Relaxed structures: amorphous Al35La35Si30 oxide

A learned potential made each cell by melting and quenching, and DFT then relaxed it at 0 K.

A cell of the glass, with its volume free (Al13La13O61Si11), relaxed in r2SCAN+rVV10:
98
Lattice="11.1231 0 0 0 11.1231 0 0 0 11.1231" pbc="T T T"
O 6.522 5.301 0.186
Al 3.535 5.976 0.408
O 10.248 9.489 0.469
O 1.726 3.372 0.65
O 0.355 0.844 0.721
O 8.786 0.546 0.918
La 5.03 3.034 0.854
La 0.061 5.34 0.918
O 2.076 6.894 0.906
O 2.705 9.453 0.951
O 8.904 5.78 1.136
Si 10.272 10.984 1.098
Si 7.456 5.22 1.602
Al 0.842 2.241 1.68
O 4.153 5.08 1.759
O 7.126 3.679 1.949
Si 2.383 8.19 1.907
O 5.884 9.54 1.908
La 8.187 8.362 1.981
O 10.691 3.385 2.126
O 6.897 6.305 2.685
O 10.459 10.806 2.723
O 3.722 7.863 2.795
O 1.148 8.386 2.941
O 1.902 1.747 2.967
O 4.758 2.397 3.077
Al 4.886 9.117 3.278
O 0.204 5.673 3.46
O 8.083 10.102 3.641
Al 10.368 4.163 3.693
Al 3.192 2.467 3.943
La 4.608 5.824 3.852
O 9.569 7.694 3.858
Si 9.351 11.096 3.882
O 8.892 1.468 3.996
La 7.079 2.703 4.1
Al 0.172 7.34 4.058
O 8.725 4.51 4.196
O 4.043 10.35 4.172
La 1.608 10.754 4.267
O 6.055 8.302 4.356
O 3.193 4.039 4.709
O 10.99 3.091 4.876
Al 6.961 9.67 4.951
La 8.059 6.462 5.192
O 10.214 10.557 5.155
O 3.043 1.306 5.277
O 6.339 0.078 5.417
Al 4.598 0.459 5.416
O 6.165 4.69 5.534
O 3.167 6.19 5.668
O 0.901 7.832 5.655
O 5.438 2.212 6.061
Si 2.815 4.645 6.289
O 7.908 9.093 6.281
Si 0.112 3.172 6.42
Al 9.278 10.162 6.547
O 1.462 10.457 6.529
O 1.733 3.366 6.595
Si 5.568 3.716 6.717
Al 2.383 7.243 6.893
O 3.754 8.379 7.036
Al 0.59 9.004 6.976
O 4.324 11.064 7.135
O 10.967 1.807 7.225
O 4.113 4.186 7.233
O 10.502 4.335 7.307
O 8.741 0.421 7.43
O 8.607 6.439 7.391
O 1.908 5.603 7.525
O 10.142 9.201 7.69
La 6.552 0.901 7.917
La 2.188 1.178 7.861
O 6.668 3.414 7.899
Si 4.202 9.609 7.928
O 1.429 8.102 8.218
Al 10.055 1.025 8.508
Al 0.608 4.907 8.495
La 7.946 8.393 8.627
O 5.713 9.474 8.56
La 8.459 4.772 8.804
O 6.605 6.405 9.009
O 0.328 0.174 9.14
O 1.281 3.405 9.186
O 3.289 10.066 9.227
O 8.904 1.816 9.657
O 10.696 5.546 9.756
O 7.69 10.581 9.865
O 3.425 2.094 10.091
La 1.131 9.419 10.118
Si 2.443 3.36 10.296
O 3.308 4.743 10.336
Si 6.154 6.695 10.512
Si 7.978 0.847 10.654
O 6.475 1.453 10.834
O 4.631 7.176 10.836
O 7.061 7.979 10.975
La 5.124 9.804 10.976

A cell of the glass, with its volume free (Al13La13O61Si11), relaxed in r2SCAN+rVV10:
98
Lattice="11.0619 0 0 0 11.0619 0 0 0 11.0619" pbc="T T T"
O 9.248 2.696 0.116
La 2.553 3.075 0.345
Al 4.815 6.307 0.288
O 5.07 4.622 0.635
La 5.515 1.189 0.773
Al 0.189 8.305 0.904
O 9.522 5.207 1.004
O 1.313 9.643 0.969
La 10.966 0.72 1.073
O 6.868 9.47 1.096
O 4.152 10.086 1.136
Si 8.464 9.901 1.192
O 9.497 8.6 1.388
O 2.29 0.865 1.474
Al 9.957 3.564 1.452
O 2.298 5.213 1.524
O 0.531 2.994 1.615
O 4.544 7.341 1.661
Al 5.315 8.914 1.725
Si 2.614 10.379 1.711
O 4.219 2.505 2.09
O 6.808 3.206 2.12
Al 5.181 3.932 2.229
O 0.563 7.216 2.173
O 8.733 10.979 2.355
Si 1.625 6.08 2.671
La 9.375 6.501 2.945
O 9.455 3.093 3.072
O 5.01 5.228 3.342
O 2.614 9.968 3.271
Al 7.828 3.491 3.524
Al 4.439 6.919 3.485
O 5.365 8.666 3.485
O 0.18 0.505 3.641
O 0.589 5.286 3.707
O 2.687 6.789 3.722
O 7.594 5.192 3.951
La 0.984 2.897 4.081
O 6.523 10.961 4.325
O 7.788 8.527 4.397
Al 1.613 10.846 4.403
La 9.06 0.621 4.521
Si 6.351 9.393 4.594
O 2.451 1.268 4.92
Al 5.984 5.162 4.904
O 7.673 2.494 4.988
O 10.132 7.463 4.983
O 5.139 6.706 5.204
O 5.496 3.464 5.311
Si 8.862 8.202 5.611
La 4.6 1.146 5.663
O 10.485 2.347 5.752
La 1.237 6.496 5.82
O 1.349 9.812 5.802
O 5.752 9.219 6.078
O 9.25 9.714 6.113
Si 6.89 3.147 6.349
O 1.715 4.135 6.272
O 6.987 4.849 6.504
O 9.879 4.92 6.538
Al 4.881 7.785 6.546
O 3.174 8.165 6.671
O 8.169 7.35 6.791
Si 9.918 3.32 6.9
Si 2.424 9.575 7.014
Al 8.403 5.643 7.206
O 3.366 10.87 7.2
O 8.349 2.959 7.302
O 6.096 2.093 7.372
O 3.564 5.477 7.431
O 3.627 2.728 7.586
Si 2.705 4.075 7.559
Si 9.363 10.059 7.734
O 10.26 0.305 7.852
O 0.635 6.681 7.996
O 5.538 7.084 8.035
La 1.415 1.265 8.209
O 7.868 10.286 8.3
O 10.591 3.076 8.35
O 1.562 9.455 8.402
O 9.899 8.741 8.493
Si 4.611 5.854 8.644
Al 5.148 2.665 8.846
Al 0.465 8.188 8.862
O 1.97 4.042 9.025
O 5.433 4.478 8.955
O 8.567 5.74 8.97
La 8.67 1.459 9.301
La 7.551 8.039 9.273
La 10.989 5.175 9.587
O 3.831 6.418 9.931
O 6.619 2.345 10.024
O 4.146 1.863 10.116
O 0.899 1.469 10.247
O 0.242 7.515 10.448
La 7.34 4.489 10.79
O 6.478 6.772 10.838
O 8.928 10.612 10.876

A cell of the glass, with its volume free (Al13La13O61Si11), relaxed in r2SCAN+rVV10:
98
Lattice="11.1818 0 0 0 11.1818 0 0 0 11.1818" pbc="T T T"
La 3 4.869 0.113
Si 9.26 3.994 0.516
La 6.737 6.407 0.514
O 5.333 8.383 0.493
O 1.599 6.494 0.743
O 1.536 9.253 0.767
La 9.954 10.172 0.786
Al 0.346 2.318 0.88
O 0.497 0.649 1.291
Al 2.002 10.979 1.321
O 4.786 5.599 1.357
O 7.133 0.648 1.489
O 10.014 2.964 1.541
O 8.435 5.037 1.451
O 8.468 8.281 1.481
O 1.673 3.252 1.599
Al 2.017 7.825 1.756
Al 5.009 8.75 2.129
O 3.607 7.773 2.508
Al 6.057 0.87 2.837
O 6.275 7.683 2.891
Si 7.887 8.097 2.944
O 5.328 10.318 2.915
O 5.252 2.413 3.034
O 2.217 10.656 3.038
Al 4.452 5.991 3.093
Al 1.835 3.837 3.232
O 2.919 5.142 3.346
O 1.132 8.175 3.265
O 10.65 10.131 3.264
La 9.162 4.667 3.702
O 5.927 4.994 3.707
Si 0.996 9.787 3.658
O 8.573 7 3.903
O 7.876 9.432 3.888
Si 5.989 3.415 4.081
O 0.408 4.634 4.102
O 7.578 3.082 4.195
Al 6.351 10.116 4.397
O 6.671 0.61 4.504
O 1.694 2.639 4.664
O 4.398 6.727 4.772
La 2.225 7.042 5.16
Si 0.426 3.504 5.303
O 1.104 9.838 5.306
O 10.217 2.741 5.364
La 9.804 9.123 5.358
La 6.521 6.699 5.519
O 5.395 3.227 5.627
O 5.695 9.16 5.658
O 8.679 5.289 5.994
O 10.8 7.049 5.961
La 8.202 1.653 6.08
La 1.882 0.731 6.246
O 8.748 10.633 6.709
O 3.925 10.988 6.705
O 0.791 4.107 6.776
Si 9.54 6.422 6.797
Si 4.699 9.57 6.893
O 8.486 7.716 6.957
O 3.664 8.324 7.039
Si 4.92 3.797 7.071
O 3.293 3.906 7.084
O 5.556 5.311 7.296
O 2.172 6.298 7.4
Si 2.029 4.724 7.725
O 11.119 1.315 7.818
O 7.994 2.787 8.051
O 5.691 9.808 8.167
O 5.339 2.816 8.281
O 9.993 5.867 8.255
Al 2.961 7.597 8.532
O 2.315 1.194 8.552
La 10.138 3.518 8.709
La 8.178 9.524 8.682
Al 5.535 6.023 8.927
La 4.451 0.637 9.229
Si 0.799 1.014 9.178
O 1.627 4.494 9.247
O 1.485 8.196 9.267
Al 6.903 3.163 9.441
O 3.899 6.357 9.427
O 6.363 7.536 9.373
O 3.67 9.177 9.559
O 0.675 10.702 9.776
O 6.266 4.792 9.917
Al 5.365 8.928 10.012
La 11.043 6.871 10.152
O 9.638 8.662 10.194
Al 2.062 9.644 10.221
O 0.365 2.152 10.277
O 6.28 1.763 10.394
O 8.588 0.19 10.488
O 8.39 3.299 10.536
O 6.231 10.446 10.463
O 10.437 4.721 10.85
Si 7.108 0.521 11.064
O 3.037 11.18 11.124

A cell of the glass, with its volume free (Al13La13O63Si12), relaxed in r2SCAN+rVV10:
101
Lattice="11.2076 0 0 0 11.2076 0 0 0 11.2076" pbc="T T T"
O 7.928 10.544 0.069
La 6.261 8.509 0.188
Al 2.605 9.519 0.231
O 3.651 1.708 0.278
O 1.445 3.591 0.262
Al 4.324 3.296 0.461
O 8.639 1.86 0.914
O 6.118 3.204 0.899
La 1.011 1.585 1.113
Si 8.461 0.315 1.239
La 2.232 5.599 1.188
O 10.8 8.647 1.259
La 9.487 6.643 1.519
O 4.188 7.037 1.451
O 10.035 11.07 1.562
O 7.402 7.803 1.914
O 2.753 9.32 1.972
O 10.897 4.852 2.23
O 4.167 3.722 2.276
La 4.341 0.16 2.36
Si 10.569 9.742 2.419
Si 5.792 3.404 2.501
Si 3.821 8.204 2.478
O 7.53 0.06 2.569
O 5.15 9.116 2.7
O 2.452 1.28 2.936
O 0.611 10.291 3.239
O 5.953 1.925 3.277
O 6.35 4.52 3.492
O 9.463 9.216 3.485
O 0.558 2.672 3.559
Si 0.365 4.325 3.575
O 1.857 4.995 3.609
O 3.128 7.444 3.78
Si 7.217 1.005 3.919
O 9.154 6.689 3.853
La 7.093 8.739 3.937
Si 1.76 1.789 4.318
O 8.374 1.978 4.433
O 0.502 7.562 4.562
O 3.959 10.979 4.614
La 3.921 4.899 4.738
Al 9.995 8.043 4.808
O 10.665 4.535 4.922
O 6.757 11.019 4.903
Si 2.026 7.685 4.987
Al 0.805 10.285 4.958
La 7.864 5.36 5.133
O 1.222 0.682 5.341
O 2.654 2.764 5.265
O 2.231 9.272 5.51
O 5.769 6.213 5.753
O 4.821 8.696 5.757
O 10.646 9.58 5.803
Si 3.801 9.975 5.83
O 8.549 7.887 5.909
Al 8.538 2.087 6.209
O 2.591 6.746 6.151
Si 10.493 3.887 6.413
O 10.586 2.25 6.525
O 8.855 3.878 6.621
O 6.805 2.204 6.656
O 8.75 0.456 6.842
Al 5.302 7.434 6.94
Al 2.712 2.786 7.072
O 3.255 4.432 7.052
Al 9.915 10.409 7.154
La 6.594 10.866 7.35
O 0.193 4.644 7.448
O 3.937 10.491 7.353
Al 8.181 7.97 7.615
O 4.133 2.017 7.674
Al 2.814 5.955 7.695
O 6.488 8.393 7.807
Al 5.738 2.549 7.964
Al 11.138 1.585 8.12
O 8.873 9.453 8.2
O 1.578 2.181 8.286
O 8.399 6.372 8.265
O 4.425 6.526 8.262
O 11.068 11.072 8.274
O 6.042 3.995 8.874
O 1.761 6.094 9.037
O 6.192 1.215 9.11
O 0.146 8.229 9.145
La 3.448 0.528 9.404
O 10.112 2.297 9.396
Al 5.157 5.371 9.496
La 0.026 4.341 9.729
Si 8.09 6.296 9.851
Si 1.089 7.26 9.958
La 7.827 2.716 10.228
O 6.469 6.329 10.202
La 10.185 9.76 10.26
O 8.814 4.992 10.528
O 8.588 7.678 10.574
O 4.035 4.718 10.702
O 2.278 7.948 10.795
O 4.256 10.047 11.022
O 1.519 10.845 10.988
O 0.307 6.321 11.072

A cell of the glass, with its volume free (Al13La13O61Si11), relaxed in r2SCAN+rVV10:
98
Lattice="11.0827 0 0 0 11.0827 0 0 0 11.0827" pbc="T T T"
O 10.018 3.506 0.077
Al 8.873 4.895 0.14
O 9.63 8.775 0.209
Si 3.966 10.412 0.166
La 5.083 6.918 0.313
O 7.289 1.402 0.365
O 7.28 4.079 0.483
O 4.965 9.252 0.708
O 2.464 7.495 0.954
Si 3.053 4.331 1.138
O 1.483 4.593 1.32
O 3.727 0.301 1.428
O 3.36 2.818 1.561
O 1.212 1.204 1.73
O 7.49 9.977 1.696
O 4.189 5.225 1.802
Al 9.132 9.322 1.829
O 10.045 10.853 1.789
O 9.005 5.379 1.959
Si 2.792 1.43 2.083
O 6.75 6.88 2.137
La 8.004 1.169 2.639
Si 2.635 7.861 2.552
Si 8.225 6.574 2.772
O 9.135 7.898 2.82
O 2.25 9.418 2.769
Al 0.016 0.582 2.904
La 10.944 4.294 2.937
O 4.236 7.668 2.868
La 5.771 9.361 3.318
O 10.273 2.067 3.385
O 5.857 0.724 3.516
O 1.865 6.861 3.59
O 2.861 1.24 3.687
La 5.277 5.626 3.864
Al 2.314 10.649 3.997
O 8.803 10.567 4.076
O 4.904 3.237 4.311
O 7.896 6.022 4.302
O 0.634 10.937 4.359
Si 5.773 1.906 4.631
O 7.341 2.471 4.615
O 1.296 4.467 4.937
O 5.9 7.566 5.143
O 3.501 10.087 5.098
O 9.74 4.068 5.342
Al 2.065 6.395 5.284
Si 8.566 9.929 5.528
Al 7.54 7.15 5.653
O 8.86 8.313 5.693
O 3.639 5.602 5.757
O 6.949 10.093 5.767
La 3.173 3.191 5.91
Al 8.197 3.385 5.868
La 10.815 1.457 5.968
O 5.219 1.288 6.052
O 0.439 6.536 6.141
Al 0.012 4.821 6.167
O 2.68 7.894 6.309
Si 3.089 9.456 6.517
O 9.673 10.503 6.593
O 1.822 1.605 6.709
O 7.029 4.295 6.737
Al 5.796 10.862 6.824
O 8.759 2.107 6.955
La 11.014 8.559 7.15
O 7.194 6.841 7.348
O 4.506 9.682 7.343
O 1.832 10.054 7.357
La 4.752 7.034 7.489
O 0.298 4.114 7.694
O 6.711 0.247 8.201
Al 8.05 1.342 8.327
O 3.618 3.126 8.342
Al 7.072 4.45 8.441
La 2.752 0.83 8.731
Al 7.869 7.07 8.918
O 9.428 7.861 8.876
O 5.417 4.988 9
O 7.376 2.826 9.202
O 9.05 0.432 9.417
Si 4.375 3.841 9.549
O 8.136 5.413 9.489
O 3.562 7.417 9.492
O 0.695 7.993 9.711
O 1.181 2.014 9.835
La 0.752 4.357 9.838
O 6.653 7.891 9.832
O 4.73 0.089 10.055
Si 10.278 7.695 10.301
Al 2.292 8.197 10.421
La 6.969 10.212 10.373
O 5.18 2.842 10.531
O 3.262 4.547 10.553
O 2.536 9.941 10.591
Si 6.79 2.769 10.783
O 10.205 6.157 10.796
La 10.481 1.195 10.909

A cell of the glass, with its volume free (Al13La13O61Si11), relaxed in r2SCAN+rVV10:
98
Lattice="11.0354 0 0 0 11.0354 0 0 0 11.0354" pbc="T T T"
O 6.584 9.381 0.121
O 1.415 10.283 0.153
Al 0.535 6.878 0.91
O 0.101 5.102 0.952
O 2.215 6.554 1.196
O 1.216 1.889 1.258
La 2.618 4.176 1.253
Al 3.398 7.797 1.266
La 7.307 6.348 1.41
Si 6.559 9.755 1.687
O 7.823 3.784 1.925
O 0.025 8.164 1.948
Al 0.976 9.6 1.885
O 7.239 0.135 1.954
O 4.77 7.102 2.05
O 4.995 9.907 2.148
La 9.955 2.573 2.296
O 7.241 8.489 2.432
O 2.659 9.07 2.372
Al 1.761 1.365 2.95
O 5.614 4.961 2.94
O 0.594 10.912 2.906
O 2.922 2.837 3.089
Si 3.786 9.987 3.213
Al 6.738 3.672 3.289
O 3.273 0.467 3.41
O 5.859 2.164 3.377
Si 4.658 6.18 3.389
Al 7.05 0.768 3.589
O 3.102 5.663 3.587
O 8.333 6.162 3.636
O 8.663 1.412 3.745
O 0.595 2.004 4.112
O 10.015 4.084 4.087
Al 4.199 2.331 4.181
O 4.1 9.339 4.641
Si 8.776 4.961 4.666
O 5.017 6.958 4.744
La 7.442 8.202 4.829
O 6.804 10.545 4.801
O 7.417 4.044 4.897
La 10.148 0.134 5.015
O 9.636 8.845 4.989
O 1.234 4.649 5.145
Si 2.8 5.008 5.116
O 3.986 3.919 5.29
La 0.089 7.199 5.285
Al 0.252 3.184 5.36
O 4.828 1.615 5.628
Al 3.598 7.892 5.663
O 1.903 8.654 5.881
O 9.374 5.655 6.003
O 2.825 6.289 6.141
O 9.954 2.318 6.18
La 5.082 10.726 6.553
O 2.487 0.232 6.89
O 1.351 2.688 6.922
La 5.911 3.34 6.912
O 7.113 7.159 6.94
O 4.465 8.317 7.13
Al 1.534 9.84 7.092
O 10.922 10.425 7.271
O 6.798 1.232 7.518
O 10.872 7.39 7.638
Si 2.24 1.621 7.742
Al 5.591 7.156 7.772
O 3.778 1.954 8.137
O 5.077 5.498 8.128
La 8.812 6.141 8.245
La 10.14 2.386 8.34
O 8.08 3.824 8.482
O 6.693 9.975 8.6
La 1.714 6.5 8.726
O 1.924 9.246 8.753
Si 7.166 0.499 8.906
O 1.35 1.42 9.184
O 8.717 0.582 9.35
O 10.956 4.772 9.251
La 10.411 9.404 9.293
O 5.304 3.355 9.382
O 5.944 7.566 9.429
O 8.455 8.28 9.63
Si 4.844 4.911 9.658
Si 6.919 8.778 9.716
Al 4.48 1.742 9.761
O 6.143 1.088 10.045
O 3.297 5.134 10.05
O 3.472 0.08 10.06
Si 2.658 9.728 10.137
O 0.358 7.46 10.314
La 7.36 3.229 10.631
Si 10.219 4.638 10.703
O 3.444 8.478 10.718
O 8.835 5.503 10.752
Al 2.043 1.206 10.852
O 9.814 3.065 10.892
O 5.887 5.213 10.881
O 3.417 2.352 11.023
